Relaxed surfaces of VNi2 (Immm)

Miller indices refer to the conventional cell with roughly a = 2.5 Å, b = 3.5 Å, c = 7.6 Å. A slab's termination, or an adsorbate's site, needn't be the most stable one. Unless it was free, the lattice is the bulk crystal's, which may come from another functional.

A (110) slab (16 Ni and 8 V atoms), relaxed in r2SCAN:
24
Lattice="4.3294 0 0 -2.1647 3.7675 0 0 0 28.8505" pbc="T T F"
V 0.259 0 7.287
Ni 2.349 1.245 7.33
Ni 0.184 2.522 7.33
V 2.889 0 9.306
Ni 0.709 1.246 9.313
Ni 2.873 2.521 9.313
V 1.42 0 11.376
Ni 3.583 1.266 11.361
Ni 1.418 2.501 11.361
V 4.321 0 13.408
Ni 2.158 1.269 13.403
Ni -0.007 2.498 13.403
V 2.883 0 15.443
Ni 0.717 1.269 15.448
Ni 2.881 2.498 15.448
V 1.454 0 17.475
Ni -0.709 1.266 17.489
Ni 1.456 2.501 17.489
V 4.315 0 19.544
Ni 2.166 1.246 19.537
Ni 0.001 2.521 19.537
Ni 0.525 1.245 21.52
Ni 2.69 2.522 21.52
V 2.616 0 21.564

A (013) slab (16 Ni and 8 V atoms), relaxed in r2SCAN:
24
Lattice="2.501 0 0 1.2505 6.5033 0 0 0 28.9093" pbc="T T F"
Ni 1.251 0.643 7.281
Ni 1.251 5.045 7.291
V 2.501 2.852 7.406
Ni 2.501 1.405 9.302
V 2.501 5.74 9.324
Ni 1.251 3.563 9.385
V 1.251 2.134 11.382
Ni 2.501 4.321 11.389
Ni 1.251 6.465 11.38
Ni 1.251 0.685 13.415
Ni 2.501 2.841 13.44
V 1.251 5.017 13.439
V 2.501 1.397 15.471
Ni 1.251 3.573 15.469
Ni 2.501 5.73 15.494
Ni 1.251 2.093 17.52
V 2.501 4.281 17.528
Ni 1.251 6.453 17.53
Ni 2.501 2.851 19.524
V 1.251 0.674 19.586
Ni 1.251 5.01 19.608
V 1.251 3.562 21.504
Ni 2.501 1.37 21.618
Ni 2.501 5.771 21.629

A (103) slab (18 Ni and 9 V atoms), relaxed in r2SCAN:
27
Lattice="3.5339 0 0 -1.767 5.3168 0 0 0 28.754" pbc="T T F"
Ni 0 1.821 7.342
Ni 1.767 0.06 7.36
V 1.767 3.548 7.367
V 1.767 1.812 9.049
Ni 0 3.61 9.036
Ni 1.767 5.303 9.053
V 1.767 0.042 10.828
Ni 0 1.802 10.843
Ni 1.767 3.559 10.831
Ni 0 0.038 12.608
Ni 1.767 1.796 12.597
V 0 3.569 12.608
Ni 1.767 0.028 14.369
V 0 1.81 14.377
Ni 1.767 3.592 14.385
V 0 0.051 16.146
Ni 0 3.582 16.146
Ni 1.767 1.824 16.157
Ni 1.767 0.061 17.923
Ni 0 1.818 17.91
V 1.767 3.578 17.926
Ni 0 0.009 19.718
V 1.767 1.808 19.705
Ni 0 3.634 19.701
V 1.767 0.072 21.387
Ni 0 1.799 21.412
Ni 1.767 3.56 21.394

A (123) slab (20 Ni and 10 V atoms), relaxed in r2SCAN:
30
Lattice="4.3451 0 0 -0.0025 6.1245 0 0 0 25.8329" pbc="T T F"
Ni 0.73 4.106 7.393
Ni 2.166 6.102 7.366
V 3.63 1.954 7.469
Ni 0.054 0.014 8.48
Ni 1.458 2.068 8.482
V 2.922 4.089 8.565
V 2.206 6.109 9.744
Ni 3.654 2.043 9.794
Ni 0.736 4.089 9.81
Ni 0.019 0.005 11.013
V 1.472 2.036 11.056
Ni 2.925 4.085 11.06
Ni 2.214 0.005 12.284
Ni 3.635 2.047 12.289
V 0.743 4.092 12.305
V 0.037 0.001 13.528
Ni 1.49 2.046 13.544
Ni 2.911 4.088 13.548
Ni 2.2 0.008 14.773
V 3.653 2.057 14.777
Ni 0.761 4.088 14.82
Ni 0.044 0.003 16.023
Ni 1.471 2.05 16.039
V 2.916 4.108 16.089
V 2.204 0.004 17.268
Ni 3.667 2.025 17.351
Ni 0.726 4.079 17.353
V 1.495 2.139 18.364
Ni 0.048 6.111 18.44
Ni 2.957 4.116 18.467

A (112) slab (18 Ni and 9 V atoms), relaxed in r2SCAN:
27
Lattice="4.3294 0 0 -0.7199 4.2851 0 0 0 30.1268" pbc="T T F"
Ni 0.232 2.209 7.442
V 2.37 3.348 7.957
Ni 0.769 0.126 8.49
Ni 2.868 1.233 9.015
V 0.714 2.347 9.685
Ni 2.869 3.465 10.261
Ni 1.426 0.263 10.884
V 3.591 1.372 11.472
Ni 1.43 2.487 12.085
Ni 3.597 3.567 12.66
V 2.162 0.4 13.266
Ni -0.005 1.509 13.87
Ni 2.16 2.593 14.463
V -0.005 3.707 15.063
Ni 2.879 0.537 15.663
Ni 0.715 1.621 16.257
V 2.877 2.729 16.861
Ni 0.722 3.847 17.467
Ni 3.609 0.642 18.042
V 1.448 1.758 18.655
Ni 3.613 2.866 19.243
Ni 1.451 3.949 19.865
V -0.005 0.782 20.442
Ni 2.171 1.896 21.111
Ni -0.059 3.003 21.637
V 1.95 4.067 22.17
Ni 0.478 0.921 22.684

A (116) slab (20 Ni and 10 V atoms), relaxed in r2SCAN:
30
Lattice="4.3294 0 0 -2.1596 7.1905 0 0 0 24.2062" pbc="T T F"
Ni -0.025 1.322 7.388
V -0.522 3.812 7.448
Ni -1.532 6.165 7.441
Ni 1.51 4.361 8.333
Ni 0.661 6.761 8.315
V 2.136 1.974 8.367
V 0.718 0.249 9.432
Ni -0.014 2.685 9.445
Ni -0.696 5.016 9.441
Ni 2.884 0.909 10.5
Ni 2.15 3.283 10.485
V 1.459 5.707 10.493
Ni 0.717 1.549 11.564
V 0 3.963 11.591
Ni -0.719 6.355 11.586
V 2.885 2.195 12.616
Ni 2.168 4.608 12.642
Ni 1.444 6.993 12.62
V 1.426 0.45 13.713
Ni 0.734 2.875 13.721
Ni 0.001 5.248 13.706
Ni 3.581 1.142 14.765
Ni 2.898 3.472 14.761
V 2.167 5.908 14.774
V 0.749 4.184 15.839
Ni 1.375 1.797 15.873
Ni 0.064 6.587 15.891
V 3.406 2.346 16.758
Ni -1.42 4.835 16.818
Ni -2.072 7.183 16.765

A (001) slab (8 Ni and 4 V atoms), relaxed in r2SCAN:
12
Lattice="2.501 0 0 0 3.5339 0 0 0 28.3969" pbc="T T F"
Ni 0 0 7.342
V 1.251 1.767 8.572
Ni 0 0 9.838
Ni 1.251 1.767 11.05
V 0 0 12.314
Ni 1.251 1.767 13.581
Ni 0 0 14.815
V 1.251 1.767 16.083
Ni 0 0 17.347
Ni 1.251 1.767 18.559
V 0 0 19.825
Ni 1.251 1.767 21.055

A (011) slab (20 Ni and 10 V atoms), relaxed in r2SCAN with the first 12 atoms held:
30
Lattice="2.501 0 0 0 8.3226 0 0 0 30.5575" pbc="T T F"
Ni 0 0.737 12.603
Ni 1.251 4.899 12.603
Ni 1.251 2.604 13.679
Ni 0 6.765 13.679
V 1.251 0.34 14.741
V 0 4.502 14.741
Ni 0 2.238 15.802
Ni 1.251 6.399 15.802
Ni 1.251 4.105 16.879
Ni 0 8.266 16.879
V 1.251 1.841 17.94
V 0 6.002 17.94
Ni 0 3.707 7.353
V 0 1.494 8.421
V 1.251 5.596 8.421
Ni 0 7.569 9.264
Ni 1.251 3.369 9.428
Ni 1.251 1.067 10.482
Ni 0 5.262 10.488
V 1.251 7.165 11.516
V 0 2.994 11.561
Ni 0 3.75 19.013
Ni 1.251 7.911 18.986
Ni 0 1.463 20.081
Ni 1.251 5.624 20.091
V 1.251 3.349 21.138
V 0 7.548 21.118
Ni 1.251 1.132 22.18
Ni 0 5.242 22.196
Ni 1.251 7.123 23.101

A (017) slab (22 Ni and 11 V atoms), relaxed in r2SCAN:
33
Lattice="2.501 0 0 1.2505 12.9298 0 0 0 26.2518" pbc="T T F"
Ni 1.251 12.229 7.389
V 2.501 10.193 8.13
Ni 2.501 2.589 8.352
Ni 1.251 8.049 8.677
V 1.251 0.574 9.066
Ni 2.501 6.029 9.3
Ni 1.251 11.456 9.8
V 1.251 3.962 10.027
Ni 2.501 9.38 10.372
Ni 2.501 1.904 10.758
V 1.251 7.33 11.041
Ni 2.501 12.799 11.436
Ni 2.501 5.29 11.753
V 1.251 10.717 12.123
Ni 1.251 3.253 12.409
Ni 2.501 8.663 12.797
V 2.501 1.185 13.126
Ni 1.251 6.636 13.454
Ni 2.501 12.047 13.843
V 2.501 4.583 14.129
Ni 1.251 10.01 14.499
Ni 1.251 2.5 14.816
V 2.501 7.97 15.211
Ni 2.501 0.466 15.493
Ni 1.251 5.92 15.88
V 2.501 11.338 16.225
Ni 2.501 3.844 16.452
Ni 1.251 9.271 16.952
V 1.251 1.796 17.186
Ni 2.501 7.251 17.575
Ni 1.251 12.711 17.9
V 1.251 5.107 18.121
Ni 2.501 3.071 18.863

A (015) slab (20 Ni and 10 V atoms), relaxed in r2SCAN:
30
Lattice="2.501 0 0 1.2505 9.6046 0 0 0 27.981" pbc="T T F"
Ni 1.251 8.618 7.372
V 2.501 6.523 7.9
Ni 1.251 4.328 8.218
Ni 2.501 2.25 8.627
V 1.251 0.136 9.169
Ni 1.251 7.618 9.694
Ni 2.501 5.487 10.038
V 1.251 3.369 10.487
Ni 2.501 1.267 11
Ni 2.501 8.788 11.467
V 1.251 6.639 11.921
Ni 2.501 4.509 12.363
Ni 1.251 2.413 12.816
V 2.501 0.304 13.311
Ni 2.501 7.784 13.785
Ni 1.251 5.661 14.196
V 2.501 3.537 14.67
Ni 1.251 1.427 15.165
Ni 1.251 8.936 15.618
V 2.501 6.806 16.06
Ni 1.251 4.657 16.514
Ni 2.501 2.574 16.981
V 1.251 0.471 17.494
Ni 1.251 7.959 17.943
Ni 2.501 5.828 18.287
V 1.251 3.704 18.812
Ni 2.501 1.59 19.354
Ni 2.501 9.117 19.763
V 1.251 6.922 20.081
Ni 2.501 4.827 20.609

A (011) slab (10 Ni and 5 V atoms), relaxed in r2SCAN:
15
Lattice="2.501 0 0 1.2505 4.1613 0 0 0 29.4814" pbc="T T F"
Ni 2.501 3.728 7.315
V 2.501 1.459 8.365
Ni 1.251 3.363 9.389
Ni 1.251 1.085 10.479
V 2.501 2.999 11.541
Ni 2.501 0.738 12.603
Ni 1.251 2.604 13.68
V 1.251 0.34 14.741
Ni 2.501 2.238 15.802
Ni 1.251 4.104 16.878
V 1.251 1.843 17.94
Ni 2.501 3.757 19.003
Ni 2.501 1.479 20.092
V 1.251 3.383 21.117
Ni 1.251 1.114 22.167

A (012) slab (20 Ni and 10 V atoms), relaxed in r2SCAN:
30
Lattice="2.501 0 0 0 10.3311 0 0 0 27.0024" pbc="T T F"
Ni 0 6.645 7.34
V 1.251 8.727 7.85
Ni 0 0.567 8.141
Ni 1.251 2.636 8.512
V 0 4.796 8.998
Ni 1.251 6.928 9.429
Ni 0 9.044 9.925
V 1.251 0.866 10.263
Ni 0 2.989 10.647
Ni 1.251 5.1 11.133
V 0 7.252 11.591
Ni 1.251 9.392 12.032
Ni 0 1.166 12.428
V 1.251 3.29 12.82
Ni 0 5.432 13.26
Ni 1.251 7.535 13.743
V 0 9.677 14.183
Ni 1.251 1.47 14.575
Ni 0 3.575 14.97
V 1.251 5.715 15.411
Ni 0 7.867 15.87
Ni 1.251 9.978 16.355
V 0 1.769 16.739
Ni 1.251 3.923 17.078
Ni 0 6.039 17.573
V 1.251 8.171 18.005
Ni 0 0 18.49
Ni 1.251 2.069 18.862
V 0 4.24 19.153
Ni 1.251 6.322 19.663
